Relaxed structures: SrB2C2

Films of SrB2C2 were cut with (100) or (101) faces. Each has the bulk's composition, and bare surfaces. Indices refer to the conventional cell of the ordered crystal (I4/mcm). On the tetragonal axes of the simpler crystal in which B and C aren't told apart, (100) is of the type {110} and (101) is of the type {111}. The in-plane lattice was held at the bulk's, and all atoms relaxed.

SrB2C2 (I4/mcm), relaxed in GAM (VASP):
{"group": "I4/mcm", "cell": {"a": 5.395, "c": 8.218}, "sites": [["B", "8h", 0.1375, 0.3625, 0.5], ["C", "8h", 0.1589, 0.3411, 0], ["Sr", "4a", 0, 0, 0.25]]}

The (100) surface of SrB2C2 (I4/mcm), 10.8 Å film, relaxed in HSE06 (our DFT code):
40
Lattice="5.3814 0 0 0 8.1492 0 0 0 22.7934" pbc="T T F"
C 4.284 0 6.535
C 1.098 4.075 6.535
B 0.273 0 6.886
B 5.108 4.075 6.886
Sr 2.691 2.037 7.054
Sr 2.691 6.112 7.054
B 4.577 0 8.12
B 0.804 4.075 8.12
C 0.905 0 8.224
C 4.476 4.075 8.224
C 3.552 0 9.226
C 1.829 4.075 9.226
B 1.975 0 9.287
B 3.406 4.075 9.287
Sr 0 2.037 10.04
Sr 0 6.112 10.04
B 3.449 0 10.822
B 1.932 4.075 10.822
C 1.843 0 10.893
C 3.539 4.075 10.893
C 4.533 0 11.901
C 0.848 4.075 11.901
B 0.758 0 11.972
B 4.623 4.075 11.972
Sr 2.691 2.037 12.754
Sr 2.691 6.112 12.754
B 4.666 0 13.506
B 0.715 4.075 13.506
C 0.861 0 13.567
C 4.52 4.075 13.567
C 3.596 0 14.57
C 1.786 4.075 14.57
B 1.886 0 14.674
B 3.495 4.075 14.674
Sr 0 2.037 15.739
Sr 0 6.112 15.739
B 2.964 0 15.907
B 2.417 4.075 15.907
C 1.593 0 16.259
C 3.788 4.075 16.259

The (100) surface of SrB2C2 (I4/mcm), 10.8 Å film, relaxed in PBEsol (our DFT code):
40
Lattice="5.3888 0 0 0 7.9898 0 0 0 22.7934" pbc="T T F"
C 4.289 0 6.53
C 1.1 3.995 6.53
B 0.285 0 6.873
B 5.103 3.995 6.873
Sr 2.694 1.997 7.083
Sr 2.694 5.992 7.083
B 4.599 0 8.116
B 0.79 3.995 8.116
C 0.91 0 8.225
C 4.479 3.995 8.225
C 3.565 0 9.221
C 1.824 3.995 9.221
B 1.985 0 9.286
B 3.404 3.995 9.286
Sr 0 1.997 10.043
Sr 0 5.992 10.043
B 3.457 0 10.819
B 1.932 3.995 10.819
C 1.849 0 10.894
C 3.54 3.995 10.894
C 4.543 0 11.9
C 0.846 3.995 11.9
B 0.762 0 11.974
B 4.627 3.995 11.974
Sr 2.694 1.997 12.75
Sr 2.694 5.992 12.75
B 4.679 0 13.508
B 0.71 3.995 13.508
C 0.87 0 13.573
C 4.519 3.995 13.573
C 3.605 0 14.569
C 1.784 3.995 14.569
B 1.905 0 14.678
B 3.484 3.995 14.678
Sr 0 1.997 15.711
Sr 0 5.992 15.711
B 2.98 0 15.92
B 2.409 3.995 15.92
C 1.594 0 16.264
C 3.795 3.995 16.264

The (100) surface of SrB2C2 (I4/mcm), 10.8 Å film, relaxed in r2SCAN (our DFT code):
40
Lattice="5.3951 0 0 0 8.1466 0 0 0 22.7934" pbc="T T F"
C 4.304 0 6.522
C 1.091 4.073 6.522
B 0.286 0 6.885
B 5.109 4.073 6.885
Sr 2.698 2.037 7.036
Sr 2.698 6.11 7.036
B 4.588 0 8.107
B 0.807 4.073 8.107
C 0.918 0 8.221
C 4.477 4.073 8.221
C 3.567 0 9.22
C 1.828 4.073 9.22
B 1.988 0 9.285
B 3.407 4.073 9.285
Sr 0 2.037 10.033
Sr 0 6.11 10.033
B 3.463 0 10.82
B 1.932 4.073 10.82
C 1.853 0 10.894
C 3.542 4.073 10.894
C 4.551 0 11.9
C 0.844 4.073 11.9
B 0.765 0 11.973
B 4.63 4.073 11.973
Sr 2.698 2.037 12.76
Sr 2.698 6.11 12.76
B 4.686 0 13.508
B 0.709 4.073 13.508
C 0.87 0 13.573
C 4.525 4.073 13.573
C 3.615 0 14.572
C 1.78 4.073 14.572
B 1.89 0 14.687
B 3.505 4.073 14.687
Sr 0 2.037 15.757
Sr 0 6.11 15.757
B 2.984 0 15.909
B 2.411 4.073 15.909
C 1.607 0 16.272
C 3.788 4.073 16.272

The (100) surface of SrB2C2 (I4/mcm), 10.8 Å film, relaxed in GAM (VASP):
40
Lattice="5.3944 0 0 0 8.2186 0 0 0 22.7934" pbc="T T F"
C 4.297 0 6.511
C 1.098 4.109 6.511
B 0.293 0 6.878
B 5.102 4.109 6.878
Sr 2.697 2.055 6.995
Sr 2.697 6.164 6.995
B 4.605 0 8.102
B 0.789 4.109 8.102
C 0.912 0 8.231
C 4.483 4.109 8.231
C 3.57 0 9.215
C 1.825 4.109 9.215
B 1.996 0 9.3
B 3.398 4.109 9.3
Sr 0 2.055 10.034
Sr 0 6.164 10.034
B 3.456 0 10.808
B 1.939 4.109 10.808
C 1.854 0 10.897
C 3.54 4.109 10.897
C 4.552 0 11.896
C 0.843 4.109 11.896
B 0.758 0 11.986
B 4.636 4.109 11.986
Sr 2.697 2.055 12.759
Sr 2.697 6.164 12.759
B 4.694 0 13.494
B 0.701 4.109 13.494
C 0.872 0 13.579
C 4.522 4.109 13.579
C 3.609 0 14.562
C 1.786 4.109 14.562
B 1.908 0 14.691
B 3.486 4.109 14.691
Sr 0 2.055 15.799
Sr 0 6.164 15.799
B 2.99 0 15.915
B 2.404 4.109 15.915
C 1.6 0 16.282
C 3.795 4.109 16.282

The (101) surface of SrB2C2 (I4/mcm), 8.9 Å film, relaxed in HSE06 (our DFT code):
20
Lattice="5.3814 0 0 -2.6907 4.8825 0 0 0 20.6903" pbc="T T F"
C 3.469 2.778 6.718
B 2.086 2.686 6.8
Sr 2.629 0.014 6.862
C 0.815 2.293 7.406
B -0.746 2.153 7.457
B 0.744 1.33 8.715
C 4.539 1.224 8.77
Sr 2.71 3.473 9.307
C 1.848 0.741 9.606
B 3.444 0.677 9.692
B -0.753 4.805 10.998
C 0.843 4.74 11.084
Sr -0.02 2.009 11.383
C -1.849 4.258 11.92
B 1.947 4.151 11.975
B 3.437 3.329 13.234
C 1.875 3.189 13.284
Sr 2.752 0.585 13.829
B 0.605 2.796 13.89
C -0.778 2.704 13.973

The (101) surface of SrB2C2 (I4/mcm), 8.9 Å film, relaxed in PBEsol (our DFT code):
20
Lattice="5.3888 0 0 -2.6944 4.8186 0 0 0 20.6903" pbc="T T F"
C 3.475 2.805 6.742
B 2.082 2.734 6.803
Sr 2.64 0.078 6.9
C 0.818 2.318 7.417
B -0.742 2.177 7.468
B 0.742 1.337 8.716
C 4.543 1.228 8.774
Sr 2.714 3.44 9.317
C 1.848 0.741 9.603
B 3.446 0.675 9.695
B -0.752 4.735 10.996
C 0.846 4.669 11.087
Sr -0.02 1.97 11.373
C -1.848 4.182 11.916
B 1.953 4.072 11.974
B 3.436 3.233 13.222
C 1.876 3.092 13.273
Sr 2.749 0.514 13.79
C -0.781 2.605 13.948
B 0.612 2.676 13.887

The (101) surface of SrB2C2 (I4/mcm), 8.9 Å film, relaxed in r2SCAN (our DFT code):
20
Lattice="5.3951 0 0 -2.6976 4.8854 0 0 0 20.6903" pbc="T T F"
C 3.476 2.787 6.718
Sr 2.641 0.02 6.846
B 2.088 2.7 6.793
C 0.818 2.303 7.4
B -0.746 2.162 7.453
B 0.744 1.33 8.71
C 4.55 1.224 8.767
Sr 2.718 3.475 9.308
C 1.852 0.742 9.601
B 3.451 0.677 9.69
B -0.753 4.808 11.001
C 0.845 4.743 11.089
Sr -0.02 2.01 11.382
C -1.853 4.26 11.923
B 1.954 4.154 11.98
B 3.443 3.323 13.237
C 1.88 3.182 13.291
Sr 2.754 0.579 13.844
B 0.609 2.784 13.897
C -0.778 2.698 13.972

The (101) surface of SrB2C2 (I4/mcm), 8.9 Å film, relaxed in GAM (VASP):
20
Lattice="5.3944 0 0 -2.6972 4.9148 0 0 0 20.6903" pbc="T T F"
C 3.498 2.768 6.696
B 2.099 2.686 6.77
Sr -0.063 4.91 6.797
C 0.831 2.293 7.396
B -0.728 2.144 7.457
B 0.733 1.338 8.703
C 4.547 1.228 8.771
Sr 2.716 3.495 9.291
C 1.848 0.745 9.603
B 3.439 0.674 9.7
B -0.741 4.844 10.99
C 0.849 4.773 11.088
Sr -0.019 2.023 11.4
C -1.849 4.29 11.92
B 1.964 4.18 11.988
B 3.425 3.374 13.233
C 1.867 3.225 13.295
Sr 2.76 0.608 13.893
B 0.599 2.832 13.92
C -0.801 2.749 13.994
